Relaxed structures from a DFT study of an O vacancy near the interface of amorphous Al2O3 on bixbyite In2O3(001)

They can include metastable forms and reference structures, such as a clean host or a free molecule. Learned potentials proposed many of the starting structures, and made any amorphous part.

A periodic cell (Al44In48O137, charge +2), relaxed in r2SCAN:
229
Lattice="10.1571 0 0 0 10.1571 0 0 0 26.5713" pbc="T T T"
O 9.53 3.23 0.033
O 8.804 6.322 0.005
O 6.453 4.024 0.134
O 1.915 4.474 0.254
O 3.841 9.498 0.33
In 2.664 7.805 0.969
In 7.827 2.683 1.143
In 0.06 4.943 1.131
In 7.585 7.76 1.132
In 0.179 9.834 1.052
In 5.263 0.572 1.249
In 2.688 2.779 1.23
In 5.351 5.44 1.294
O 9.301 1.236 2.094
O 1.192 6.448 2.134
O 6.288 9.099 2.134
O 4.172 4.041 2.227
O 3.991 6.808 2.34
O 1.693 9.197 2.409
O 3.637 1.345 2.542
O 8.704 4.125 2.51
O 6.788 6.355 2.54
O 9.054 8.659 2.46
O 6.476 1.738 2.636
O 1.345 3.642 2.677
In 7.809 0.12 3.324
In 2.638 5.256 3.318
In 0.461 7.773 3.648
In 9.955 2.678 3.688
In 5.503 7.776 3.675
In 4.894 2.688 3.766
In 2.64 0.169 3.996
In 7.776 5.237 4.077
O 1.33 1.718 4.845
O 6.419 3.691 4.836
O 9.092 6.826 4.816
O 3.985 8.741 4.769
O 8.723 1.274 4.872
O 3.636 4.155 4.909
O 1.712 6.37 4.887
O 6.774 9.204 4.865
O 6.301 6.455 5.248
O 1.228 9.122 5.213
O 4.076 1.349 5.283
O 9.192 4.042 5.276
In 0.135 0.506 6.223
In 2.667 2.722 6.226
In 7.76 2.705 6.224
In 5.199 4.918 6.235
In 0.141 5.602 6.225
In 2.652 7.796 6.216
In 7.737 7.793 6.214
In 5.209 9.98 6.209
O 6.323 1.373 7.186
O 1.251 4.066 7.216
O 4.085 6.462 7.21
O 9.17 9.132 7.197
O 1.699 1.294 7.601
O 6.784 4.143 7.565
O 8.716 6.381 7.573
O 6.395 8.763 7.641
O 3.62 9.223 7.566
O 9.097 1.741 7.651
O 4.007 3.685 7.676
O 1.32 6.843 7.667
In 7.744 0.175 8.394
In 2.67 5.267 8.416
In 0.489 2.706 8.756
In 5.566 2.726 8.752
In 4.839 7.822 8.756
In 9.928 7.805 8.769
In 2.659 0.184 9.118
In 7.747 5.266 9.088
O 6.791 1.296 9.938
O 4.016 1.759 9.915
O 9.116 3.678 9.878
O 6.387 6.856 9.877
O 1.294 8.782 9.938
O 1.717 4.145 9.978
O 3.602 6.407 9.979
O 8.702 9.24 9.971
O 6.371 4.081 10.319
O 1.239 1.377 10.405
O 9.15 6.454 10.357
O 4.067 9.182 10.357
In 5.209 5.616 11.246
In 5.216 0.582 11.298
In 2.699 2.722 11.308
In 7.795 2.698 11.251
In 0.15 4.908 11.251
In 2.645 7.847 11.303
In 7.701 7.824 11.286
In 0.091 9.996 11.346
O 4.132 4.074 12.19
O 1.198 6.447 12.327
O 6.266 9.183 12.267
O 9.162 1.354 12.441
O 6.435 1.876 12.637
O 8.815 4.097 12.644
O 1.375 3.671 12.741
O 6.714 6.382 12.669
O 3.981 6.916 12.701
O 9.046 8.742 12.702
O 3.682 1.374 12.816
O 1.65 9.176 12.778
In 2.698 5.306 13.359
In 7.622 0.156 13.537
In 0.321 7.686 13.83
In 5.448 7.844 13.844
In 10.064 2.716 13.858
In 4.943 2.804 13.89
In 7.798 5.206 14.026
In 2.696 0.141 14.185
O 3.781 4.348 14.817
O 7.003 8.845 14.903
O 1.195 1.411 15.006
O 8.923 6.678 14.965
O 4.22 9.164 15.008
O 6.62 3.753 15.065
O 6.051 1.314 15.181
O 1.971 6.365 15.207
O 8.736 0.99 15.276
O 6.22 6.364 15.539
O 9.116 3.666 15.55
O 0.663 8.809 15.602
Al 7.521 2.262 15.751
Al 7.592 7.526 15.821
Al 0.093 0.304 15.926
Al 4.951 0.254 16.078
O 3.495 1.304 16.215
Al 2.979 4.971 16.27
O 1.514 3.883 16.368
Al 6.113 4.833 16.415
Al 1.498 7.312 16.649
Al 1.996 2.122 16.717
Al 10.045 4.624 16.814
O 4.653 4.176 17.119
O 0.11 6.393 17.438
O 0.685 1.008 17.455
O 7.271 2.172 17.492
O 7.614 4.932 17.47
O 7.527 7.797 17.544
O 2.805 6.146 17.602
O 5.684 9.904 17.601
O 1.533 8.516 17.984
O 2.494 2.798 18.407
O 9.766 3.836 18.432
Al 4.219 3.225 18.521
Al 7.84 6.359 18.529
Al 8.003 3.369 18.615
Al 6.017 8.348 18.648
Al 6.601 0.912 18.684
Al 0.307 7.588 19.032
O 4.254 7.951 18.97
Al 0.819 0.547 19.189
Al 2.757 8.726 19.241
O 5.069 1.853 19.349
Al 1.124 3.482 19.398
Al 3.306 6.145 19.351
O 6.376 6.689 19.437
O 4.274 4.579 19.64
O 9.876 9.305 19.643
O 2.569 0.25 19.654
O 6.84 4.047 19.733
O 6.952 9.563 19.663
O 7.859 1.815 19.846
O 9.075 6.715 19.764
O 0.395 2.002 20.104
O 1.857 7.333 20.109
O 1.879 4.888 20.193
Al 5.926 5.388 20.616
Al 3.972 1.01 20.73
Al 8.398 9.538 20.715
Al 6.437 2.663 20.904
O 4.196 6.348 21.126
Al 9.17 2.204 21.369
O 3.066 2.446 21.435
Al 3.672 4.189 21.389
Al 8.608 6.602 21.515
O 5.557 1.237 21.679
Al 1.664 6.09 21.677
O 3.732 9.496 21.748
O 5.388 3.97 21.796
O 9.13 0.48 21.935
O 7.24 5.623 21.851
O 7.934 8.236 21.862
O 7.718 2.898 22.101
O 0.099 3.347 22.243
O 10.114 5.998 22.162
Al 3.997 7.736 22.228
O 2.465 4.642 22.625
Al 1.732 2.836 22.705
O 2.379 7.351 22.797
O 1.457 1.001 22.96
Al 6.974 4.179 23.141
Al 2.919 0.038 23.165
Al 10.109 0.109 23.389
Al 5.742 1.183 23.441
Al 6.948 8.241 23.4
Al 10.099 4.746 23.543
O 5.233 7.667 23.491
O 0.106 8.61 23.939
O 6.879 9.984 23.967
O 4.091 0.982 24.062
O 6.181 2.701 24.172
O 8.489 4.591 24.203
O 6.152 5.311 24.25
O 1.266 3.395 24.441
O 7.976 7.301 24.443
Al 1.753 7.736 24.513
O 0.837 5.99 24.631
O 2.552 9.342 24.601
O 9.42 1.087 24.745
Al 4.849 6.313 24.908
O 4.048 4.554 25.227
Al 2.305 5.003 25.216
Al 7.535 5.723 25.308
Al 7.894 0.333 25.379
O 3.139 6.803 25.427
Al 9.485 7.722 25.386
Al 0.369 2.301 25.554
Al 5.255 3.285 25.554
Al 3.227 0.497 25.715
O 6.013 6.727 26.307
O 0.898 8.135 26.32
O 8.605 9.119 26.276
O 1.589 1.248 26.403
O 4.215 2.016 26.412
O 6.928 1.146 26.535

A periodic cell (Al44In48O137, charge +1, net moment 1 μB), relaxed in r2SCAN:
229
Lattice="10.1571 0 0 0 10.1571 0 0 0 26.5713" pbc="T T T"
O 6.522 4.034 0.115
O 2.026 4.49 0.315
O 3.921 9.475 0.322
In 2.715 7.79 0.958
In 7.911 2.696 1.113
In 0.127 4.945 1.115
In 7.641 7.766 1.147
In 0.243 9.851 1.063
In 5.319 0.579 1.243
In 2.739 2.755 1.257
In 5.396 5.43 1.287
O 9.339 1.253 2.085
O 1.227 6.452 2.129
O 6.334 9.105 2.121
O 4.227 4.03 2.226
O 4.034 6.796 2.33
O 1.743 9.182 2.398
O 3.686 1.326 2.541
O 8.749 4.145 2.475
O 6.823 6.362 2.527
O 9.1 8.68 2.458
O 6.522 1.754 2.614
O 1.383 3.636 2.682
In 7.838 0.134 3.321
In 2.67 5.258 3.312
In 0.485 7.769 3.644
In 9.975 2.693 3.687
In 5.517 7.788 3.663
In 4.929 2.682 3.768
In 2.654 0.172 3.994
In 7.793 5.243 4.061
O 1.338 1.717 4.83
O 6.434 3.711 4.818
O 9.093 6.838 4.8
O 3.989 8.743 4.755
O 6.775 9.221 4.847
O 8.732 1.294 4.862
O 3.649 4.156 4.896
O 1.72 6.37 4.878
O 6.299 6.465 5.226
O 1.226 9.131 5.197
O 4.075 1.361 5.274
O 9.197 4.053 5.257
In 0.128 0.513 6.216
In 2.656 2.735 6.214
In 7.755 2.725 6.215
In 5.189 4.942 6.224
In 0.13 5.62 6.218
In 2.64 7.808 6.209
In 7.724 7.805 6.2
In 5.196 9.986 6.198
O 6.3 1.395 7.158
O 1.231 4.08 7.201
O 4.065 6.479 7.202
O 9.148 9.147 7.173
O 6.758 4.155 7.547
O 1.669 1.32 7.586
O 9.073 1.755 7.636
O 8.689 6.389 7.558
O 6.365 8.773 7.622
O 3.587 9.251 7.551
O 3.978 3.71 7.658
O 1.294 6.865 7.655
In 7.705 0.199 8.366
In 2.637 5.285 8.407
In 0.446 2.739 8.743
In 5.522 2.739 8.728
In 4.789 7.853 8.747
In 9.886 7.815 8.754
In 2.607 0.209 9.108
In 7.695 5.289 9.077
O 6.732 1.313 9.916
O 3.951 1.803 9.903
O 9.057 3.707 9.858
O 6.316 6.86 9.851
O 1.23 8.808 9.931
O 8.637 9.256 9.927
O 1.661 4.184 9.977
O 3.541 6.434 9.975
O 6.29 4.105 10.3
O 3.992 9.206 10.349
O 1.18 1.417 10.389
O 9.088 6.491 10.36
In 7.716 2.731 11.226
In 0.084 4.935 11.248
In 5.12 5.623 11.239
In 7.592 7.862 11.235
In 5.137 0.625 11.277
In 2.64 2.771 11.304
In 2.569 7.862 11.298
In 0.001 10.047 11.287
O 6.157 9.209 12.23
O 4.053 4.117 12.259
O 9.067 1.374 12.409
O 1.127 6.456 12.371
O 6.343 1.93 12.617
O 8.741 4.118 12.619
O 6.611 6.408 12.647
O 8.9 8.822 12.63
O 3.866 6.925 12.718
O 3.595 1.411 12.801
O 1.315 3.698 12.757
O 1.528 9.204 12.774
In 7.495 0.204 13.506
In 2.615 5.334 13.459
In 0.135 7.759 13.691
In 10.001 2.683 13.796
In 5.345 7.868 13.809
In 4.829 2.842 13.914
In 7.664 5.191 13.984
In 2.62 0.173 14.149
O 6.897 8.858 14.84
O 3.656 4.362 14.946
O 8.842 6.68 14.879
O 1.072 1.351 15.017
O 4.122 9.174 14.975
O 5.949 1.317 15.12
O 6.481 3.781 15.085
O 8.592 0.955 15.298
O 8.951 3.55 15.444
O 1.94 6.387 15.407
O 6.159 6.383 15.554
O 0.333 8.787 15.6
Al 7.402 2.267 15.716
Al 7.524 7.554 15.739
Al 4.884 0.243 16.039
Al 10.086 0.317 15.974
O 3.429 1.298 16.185
O 1.379 3.796 16.327
Al 2.792 4.997 16.394
Al 6.055 4.866 16.464
Al 0.977 7.382 16.503
Al 1.921 2.063 16.706
Al 9.864 4.389 16.717
O 4.619 4.284 17.279
O 10.076 6.099 17.316
O 7.098 2.192 17.448
O 7.613 4.92 17.443
O 7.606 7.859 17.442
O 0.66 0.934 17.483
O 5.668 9.881 17.527
O 2.572 5.803 17.991
O 1.386 8.101 18.041
O 9.628 3.593 18.309
O 2.386 2.759 18.396
Al 8.107 6.433 18.376
Al 4.095 3.233 18.585
Al 7.861 3.34 18.585
Al 6.097 8.331 18.559
Al 6.493 0.907 18.653
O 4.281 7.891 18.757
Al 0.902 6.414 18.954
Al 2.683 8.595 19.11
Al 0.761 0.547 19.27
O 4.934 1.795 19.313
Al 0.969 3.434 19.305
O 6.574 6.68 19.325
Al 3.697 6.227 19.382
O 2.535 0.111 19.612
O 6.7 4.037 19.71
O 9.307 6.663 19.669
O 6.828 9.57 19.664
O 9.742 9.561 19.721
O 7.732 1.793 19.791
O 3.975 4.476 19.836
O 1.157 4.967 20.075
O 0.417 2.046 20.235
O 2.213 7.148 20.192
Al 4.022 0.903 20.705
Al 6.159 5.5 20.665
Al 8.329 9.691 20.694
Al 6.533 2.661 20.92
O 4.626 6.502 21.035
Al 8.752 6.725 21.375
Al 3.872 3.959 21.523
Al 9.315 2.241 21.555
O 3.174 2.3 21.558
O 5.635 1.256 21.676
Al 1.704 6.052 21.657
O 3.813 9.491 21.749
O 7.466 5.659 21.832
O 7.958 8.291 21.811
O 5.552 4.019 21.874
O 9.068 0.545 22.055
O 7.832 2.987 22.062
O 0.017 6.132 22.211
Al 4.12 7.736 22.199
O 2.527 4.594 22.411
O 0.174 3.359 22.514
Al 1.825 2.784 22.785
O 2.532 7.256 22.803
O 1.482 0.938 22.929
Al 7.051 4.217 23.15
Al 2.978 0.029 23.154
Al 10.148 0.061 23.389
Al 5.801 1.175 23.442
Al 7.021 8.26 23.374
Al 10.053 4.89 23.511
O 5.302 7.717 23.517
O 0.181 8.561 23.931
O 6.948 9.999 23.975
O 4.157 0.955 24.069
O 6.253 2.707 24.155
O 6.22 5.382 24.202
O 8.519 4.624 24.252
O 8.034 7.351 24.458
Al 1.847 7.68 24.511
O 1.695 3.192 24.552
O 0.993 5.844 24.592
O 2.611 9.316 24.586
O 9.526 1.064 24.77
Al 4.912 6.347 24.902
O 4.161 4.555 25.206
Al 2.409 4.887 25.25
Al 7.564 5.779 25.32
Al 7.964 0.362 25.377
Al 9.522 7.788 25.409
O 3.216 6.792 25.463
Al 0.522 2.257 25.556
Al 5.33 3.254 25.562
Al 3.291 0.465 25.715
O 6.083 6.726 26.307
O 0.957 8.092 26.294
O 8.666 9.16 26.299
O 4.266 2.006 26.41
O 1.653 1.166 26.474
O 6.977 1.185 26.509
O 9.657 3.223 26.562
O 8.868 6.349 26.568

A periodic cell (Al44In48O137), relaxed in r2SCAN:
229
Lattice="10.1571 0 0 0 10.1571 0 0 0 26.5713" pbc="T T T"
O 6.493 4.071 0.052
O 1.932 4.476 0.273
O 3.865 9.46 0.321
In 2.654 7.766 0.96
In 7.856 2.699 1.101
In 0.066 4.952 1.094
In 7.592 7.749 1.148
In 0.189 9.82 1.061
In 5.272 0.562 1.24
In 2.692 2.769 1.252
In 5.34 5.434 1.267
O 9.297 1.244 2.054
O 1.192 6.438 2.12
O 6.298 9.095 2.117
O 4.202 4.016 2.204
O 3.997 6.787 2.325
O 9.068 8.655 2.448
O 1.71 9.17 2.388
O 3.658 1.326 2.529
O 8.723 4.128 2.46
O 6.79 6.332 2.511
O 6.497 1.744 2.59
O 1.356 3.638 2.675
In 7.818 0.123 3.316
In 2.654 5.243 3.317
In 0.478 7.76 3.649
In 9.972 2.664 3.677
In 5.514 7.757 3.671
In 4.924 2.674 3.758
In 2.666 0.147 3.987
In 7.796 5.221 4.057
O 4.001 8.726 4.747
O 8.748 1.262 4.849
O 1.356 1.699 4.815
O 6.454 3.672 4.815
O 9.109 6.804 4.786
O 6.792 9.188 4.84
O 3.667 4.14 4.886
O 1.732 6.358 4.872
O 9.219 4.027 5.242
O 6.326 6.436 5.22
O 1.253 9.105 5.193
O 4.109 1.333 5.26
In 0.167 0.49 6.212
In 2.697 2.704 6.209
In 7.792 2.692 6.221
In 5.232 4.901 6.227
In 0.169 5.579 6.216
In 2.681 7.781 6.213
In 7.766 7.775 6.197
In 5.238 9.968 6.204
O 6.354 1.358 7.178
O 1.286 4.048 7.198
O 4.122 6.447 7.191
O 9.202 9.112 7.168
O 8.751 6.361 7.546
O 3.662 9.206 7.544
O 1.739 1.275 7.573
O 9.132 1.722 7.628
O 6.815 4.129 7.551
O 6.433 8.742 7.619
O 4.041 3.661 7.655
O 1.359 6.819 7.65
In 7.779 0.153 8.383
In 2.714 5.249 8.409
In 0.53 2.69 8.739
In 5.598 2.711 8.75
In 4.892 7.793 8.744
In 9.97 7.791 8.746
In 2.713 0.18 9.098
In 7.795 5.244 9.076
O 9.165 3.676 9.838
O 6.834 1.272 9.937
O 4.065 1.751 9.934
O 6.446 6.826 9.871
O 1.351 8.771 9.901
O 8.739 9.216 9.949
O 1.774 4.129 9.979
O 3.669 6.37 9.973
O 6.405 4.051 10.325
O 9.212 6.447 10.338
O 4.123 9.161 10.326
O 1.294 1.38 10.382
In 7.858 2.676 11.221
In 0.226 4.922 11.231
In 5.267 0.537 11.288
In 2.744 2.72 11.316
In 5.279 5.605 11.265
In 2.7 7.825 11.27
In 7.757 7.778 11.283
In 0.145 9.989 11.286
O 4.192 4.069 12.266
O 1.282 6.443 12.335
O 6.311 9.132 12.263
O 9.25 1.343 12.42
O 8.886 4.076 12.561
O 6.529 1.815 12.661
O 6.777 6.331 12.721
O 4.051 6.933 12.685
O 9.106 8.746 12.66
O 1.689 9.177 12.739
O 3.726 1.366 12.835
O 1.508 3.7 12.809
In 7.729 0.109 13.448
In 2.804 5.35 13.416
In 10.123 2.732 13.808
In 5.026 2.801 13.81
In 0.4 7.715 13.795
In 5.508 7.828 13.874
In 7.952 5.146 14.039
In 2.684 0.134 14.162
O 8.974 6.762 14.818
O 4.197 4.721 14.931
O 7.05 8.925 14.923
O 1.186 1.413 15.033
O 4.156 9.085 15.02
O 6.694 3.662 15.067
O 5.838 1.282 15.242
O 8.687 1.054 15.285
O 2.046 6.348 15.256
O 9.303 3.925 15.363
O 6.3 6.48 15.624
O 0.667 8.839 15.616
Al 7.739 7.589 15.75
Al 7.302 2.069 15.784
Al 0.051 0.329 15.916
Al 4.813 0.157 16.115
Al 5.855 4.836 16.162
O 1.667 3.855 16.328
Al 3.062 5.008 16.317
O 3.403 1.186 16.391
Al 0.044 4.649 16.685
Al 1.521 7.272 16.709
Al 1.95 2.084 16.764
O 4.588 4.085 17.173
O 0.104 6.328 17.276
O 7.416 4.908 17.357
O 0.567 1.044 17.473
O 8.139 7.827 17.463
O 7.254 2.05 17.556
O 5.635 9.754 17.572
O 2.798 6.162 17.661
O 1.239 8.443 18.084
O 9.71 3.841 18.269
Al 7.913 3.502 18.369
Al 7.663 6.342 18.355
O 2.364 2.771 18.473
Al 9.726 7.869 18.501
Al 4.101 3.164 18.56
Al 6.454 0.799 18.729
Al 5.608 8.358 18.787
O 6.135 6.655 19.117
O 3.936 8.057 19.052
Al 0.584 0.648 19.225
O 4.905 1.735 19.333
Al 0.998 3.547 19.365
Al 3.163 6.17 19.443
Al 2.378 8.692 19.427
O 9.521 9.473 19.514
O 8.879 6.723 19.619
O 6.815 3.9 19.671
O 4.185 4.541 19.666
O 6.614 9.413 19.747
O 2.268 0.245 19.776
O 7.628 1.412 20.037
O 0.191 2.143 20.144
O 1.774 4.872 20.218
O 1.914 7.282 20.343
Al 5.84 5.335 20.495
Al 8.117 9.805 20.707
Al 3.853 0.97 20.763
Al 6.431 2.568 20.91
O 4.273 6.34 21.111
Al 3.646 4.159 21.415
Al 8.511 6.718 21.376
O 3.027 2.435 21.483
Al 9.208 2.243 21.57
O 5.465 1.228 21.719
O 7.164 5.683 21.674
Al 1.573 6.113 21.704
O 3.654 9.484 21.746
O 5.384 3.94 21.754
O 7.846 8.336 21.825
O 9.116 0.506 22.004
O 7.711 2.968 22.065
O 9.983 6.049 22.098
Al 3.944 7.713 22.198
O 0.103 3.347 22.501
O 2.455 4.648 22.637
Al 1.777 2.819 22.816
O 1.438 0.948 22.93
O 2.369 7.309 22.874
Al 6.856 4.241 23.063
Al 2.88 10.137 23.202
Al 10.114 0.053 23.402
Al 6.886 8.281 23.376
Al 5.679 1.181 23.468
Al 9.914 4.876 23.479
O 5.161 7.753 23.487
O 0.068 8.544 23.933
O 6.861 10.023 23.966
O 4.056 0.916 24.098
O 6.105 2.738 24.122
O 6.064 5.409 24.134
O 8.35 4.639 24.156
O 7.904 7.337 24.427
O 1.618 3.146 24.58
O 0.833 5.824 24.575
Al 1.716 7.689 24.564
O 2.461 9.333 24.652
O 9.46 1.052 24.764
Al 4.782 6.348 24.9
Al 2.302 4.858 25.185
O 4.075 4.567 25.276
Al 7.417 5.747 25.293
Al 7.892 0.356 25.37
Al 9.396 7.754 25.39
O 3.093 6.79 25.455
Al 0.448 2.238 25.579
Al 5.247 3.265 25.568
Al 3.205 0.467 25.748
O 5.974 6.728 26.274
O 0.839 8.051 26.3
O 8.568 9.143 26.283
O 4.203 2.003 26.412
O 1.578 1.158 26.505
O 6.903 1.207 26.477
O 9.563 3.238 26.522
O 8.755 6.325 26.531

A periodic cell (Al44In48O137), relaxed in r2SCAN:
229
Lattice="10.1571 0 0 0 10.1571 0 0 0 26.5713" pbc="T T T"
O 6.535 4.082 0.061
O 1.972 4.523 0.287
O 3.883 9.467 0.316
In 2.665 7.787 0.976
In 7.878 2.705 1.113
In 0.089 4.957 1.115
In 0.204 9.844 1.078
In 5.287 0.569 1.244
In 7.609 7.754 1.158
In 2.708 2.787 1.255
In 5.356 5.437 1.266
O 9.3 1.253 2.061
O 1.198 6.456 2.126
O 6.303 9.096 2.113
O 4.216 4.022 2.209
O 4.003 6.788 2.31
O 1.714 9.178 2.391
O 3.658 1.326 2.524
O 8.726 4.138 2.467
O 6.794 6.34 2.513
O 9.073 8.668 2.455
O 6.501 1.749 2.591
O 1.352 3.646 2.668
In 7.809 0.121 3.324
In 2.655 5.248 3.318
In 9.964 2.671 3.685
In 0.461 7.754 3.658
In 5.503 7.759 3.669
In 4.911 2.664 3.764
In 2.653 0.147 3.989
In 7.771 5.212 4.062
O 3.975 8.711 4.74
O 8.727 1.26 4.848
O 1.333 1.687 4.802
O 6.428 3.667 4.817
O 9.081 6.797 4.787
O 6.768 9.183 4.839
O 3.64 4.125 4.884
O 1.706 6.341 4.868
O 9.185 4.013 5.246
O 6.29 6.425 5.216
O 1.229 9.096 5.189
O 4.082 1.323 5.258
In 0.128 0.469 6.207
In 2.66 2.688 6.208
In 7.75 2.677 6.222
In 5.192 4.892 6.231
In 0.131 5.565 6.212
In 2.645 7.761 6.209
In 7.725 7.758 6.199
In 5.2 9.948 6.202
O 6.308 1.341 7.17
O 1.235 4.023 7.19
O 4.072 6.428 7.192
O 9.156 9.09 7.162
O 1.686 1.258 7.548
O 8.69 6.325 7.543
O 3.616 9.187 7.534
O 9.078 1.694 7.622
O 6.761 4.103 7.551
O 1.307 6.793 7.636
O 6.379 8.717 7.618
O 3.988 3.651 7.653
In 7.721 0.134 8.375
In 2.647 5.219 8.408
In 0.456 2.675 8.726
In 5.536 2.687 8.746
In 9.898 7.737 8.736
In 4.829 7.774 8.745
In 2.64 0.14 9.074
In 7.73 5.21 9.084
O 9.074 3.628 9.844
O 6.764 1.248 9.931
O 3.983 1.716 9.886
O 6.364 6.789 9.87
O 1.269 8.724 9.861
O 8.652 9.157 9.923
O 1.663 4.12 9.982
O 3.594 6.34 9.96
O 1.218 1.329 10.314
O 6.328 4.027 10.326
O 4.027 9.117 10.333
O 9.137 6.397 10.351
In 2.587 7.748 11.239
In 0.041 9.96 11.221
In 5.183 0.519 11.252
In 2.62 2.673 11.27
In 7.763 2.652 11.251
In 0.09 4.821 11.285
In 5.195 5.576 11.266
In 7.676 7.743 11.271
O 4.048 4.042 12.156
O 6.245 9.125 12.222
O 9.176 1.311 12.3
O 1.131 6.376 12.383
O 8.754 4.019 12.623
O 1.551 9.117 12.634
O 3.645 1.35 12.738
O 6.38 1.796 12.665
O 6.71 6.336 12.734
O 3.911 6.858 12.696
O 8.998 8.72 12.662
O 1.335 3.531 12.822
In 7.677 0.125 13.423
In 2.629 5.216 13.377
In 4.903 2.835 13.754
In 0.266 7.714 13.79
In 5.384 7.847 13.78
In 2.575 0.106 13.961
In 9.95 2.572 13.975
In 7.966 5.22 14.082
O 3.958 4.432 14.811
O 8.407 1.406 14.942
O 6.811 9.025 14.928
O 4.045 9.121 14.94
O 8.832 6.936 14.987
O 6.667 3.746 15.095
O 1.264 1.271 15.221
O 9.432 4.188 15.34
O 1.941 6.075 15.303
O 5.432 1.484 15.433
O 1.154 8.611 15.517
O 6.114 6.457 15.573
Al 7.056 2.1 15.742
Al 7.445 7.676 15.782
Al 4.667 0.087 16.162
Al 3.098 4.919 16.275
Al 6.023 4.865 16.304
O 1.686 3.825 16.471
Al 1.684 7.224 16.625
Al 1.36 9.999 16.564
Al 0.155 4.794 16.699
O 3.055 0.669 16.774
Al 1.927 2.131 16.9
O 4.656 4.105 17.15
O 7.521 4.968 17.413
O 7.274 2.079 17.522
O 0.234 6.5 17.465
O 7.462 7.851 17.521
O 2.93 6.174 17.597
O 5.601 9.828 17.595
O 0.663 1.05 17.69
O 1.591 8.661 17.903
Al 8.049 3.481 18.321
O 9.819 3.916 18.286
Al 7.813 6.407 18.43
O 2.517 2.825 18.55
Al 4.243 3.233 18.608
Al 5.934 8.283 18.634
Al 6.544 0.8 18.701
Al 0.258 7.696 18.991
O 4.187 7.967 19.058
O 6.312 6.573 19.343
Al 2.719 8.821 19.319
Al 0.733 0.684 19.418
O 5.052 1.814 19.39
Al 1.108 3.607 19.383
Al 3.325 6.2 19.376
O 6.994 3.832 19.675
O 4.364 4.627 19.672
O 9.027 6.783 19.671
O 6.792 9.414 19.68
O 9.823 9.388 19.663
O 2.476 0.315 19.818
O 7.773 1.392 20.016
O 1.767 7.444 20.05
O 0.323 2.219 20.216
O 1.89 4.981 20.168
Al 6.106 5.205 20.475
Al 8.258 9.785 20.686
Al 3.969 1.056 20.808
Al 6.55 2.509 20.899
O 3.933 6.354 21.178
Al 3.751 4.295 21.445
Al 8.609 6.742 21.429
O 3.138 2.532 21.508
Al 9.3 2.269 21.612
O 5.564 1.233 21.745
O 5.492 3.981 21.747
O 7.324 5.633 21.724
Al 1.732 6.17 21.671
O 7.917 8.348 21.837
O 3.746 9.519 21.763
O 9.214 0.521 22.003
O 7.777 2.93 22.101
O 10.121 6.093 22.073
Al 3.97 7.774 22.247
O 0.176 3.398 22.52
O 2.505 4.698 22.661
Al 1.861 2.883 22.831
O 2.33 7.464 22.818
O 1.505 0.999 22.916
Al 6.95 4.226 23.096
Al 2.931 0.015 23.203
Al 0.029 0.083 23.421
Al 6.952 8.3 23.382
Al 5.748 1.191 23.498
Al 9.999 4.932 23.473
O 5.231 7.739 23.463
O 0.087 8.578 23.954
O 6.921 10.031 23.978
O 4.118 0.929 24.105
O 6.16 2.754 24.138
O 6.13 5.404 24.138
O 8.439 4.66 24.167
O 7.955 7.342 24.43
O 1.674 3.188 24.597
O 0.88 5.883 24.586
Al 1.734 7.729 24.557
O 2.48 9.379 24.648
O 9.509 1.084 24.766
Al 4.843 6.336 24.905
Al 2.354 4.913 25.204
O 4.129 4.583 25.302
Al 7.476 5.755 25.303
Al 7.947 0.374 25.383
O 3.141 6.804 25.378
Al 9.437 7.767 25.41
Al 0.491 2.278 25.583
Al 5.292 3.27 25.587
Al 3.233 0.492 25.758
O 6.017 6.735 26.274
O 0.888 8.073 26.301
O 8.609 9.158 26.295
O 4.234 2.016 26.417
O 1.61 1.188 26.508
O 6.93 1.219 26.471
O 9.596 3.254 26.536
O 8.793 6.343 26.544
